Relaxed crystal structures

Y3InN (Pm-3m), relaxed in r2SCAN:
{"group": "Pm-3m", "cell": {"a": 4.81}, "sites": [["Y", "3c", 0, 0.5, 0.5], ["In", "1a", 0, 0, 0], ["N", "1b", 0.5, 0.5, 0.5]]}

La3InN (Pm-3m), relaxed in r2SCAN:
{"group": "Pm-3m", "cell": {"a": 5.14}, "sites": [["La", "3c", 0, 0.5, 0.5], ["In", "1a", 0, 0, 0], ["N", "1b", 0.5, 0.5, 0.5]]}

Y3InO (Pm-3m), relaxed in r2SCAN:
{"group": "Pm-3m", "cell": {"a": 4.772}, "sites": [["Y", "3c", 0, 0.5, 0.5], ["In", "1a", 0, 0, 0], ["O", "1b", 0.5, 0.5, 0.5]]}

Th3InC (Pm-3m), relaxed in PBEsol:
{"group": "Pm-3m", "cell": {"a": 5.027}, "sites": [["Th", "3c", 0, 0.5, 0.5], ["In", "1a", 0, 0, 0], ["C", "1b", 0.5, 0.5, 0.5]]}

Zr3InN (Pm-3m), relaxed in PBEsol:
{"group": "Pm-3m", "cell": {"a": 4.468}, "sites": [["Zr", "3c", 0, 0.5, 0.5], ["In", "1a", 0, 0, 0], ["N", "1b", 0.5, 0.5, 0.5]]}

Hf3InB (Pm-3m), relaxed in PBEsol:
{"group": "Pm-3m", "cell": {"a": 4.553}, "sites": [["Hf", "3c", 0, 0.5, 0.5], ["In", "1a", 0, 0, 0], ["B", "1b", 0.5, 0.5, 0.5]]}

Ti3InB (Pm-3m), relaxed in PBEsol:
{"group": "Pm-3m", "cell": {"a": 4.285}, "sites": [["Ti", "3c", 0, 0.5, 0.5], ["In", "1a", 0, 0, 0], ["B", "1b", 0.5, 0.5, 0.5]]}
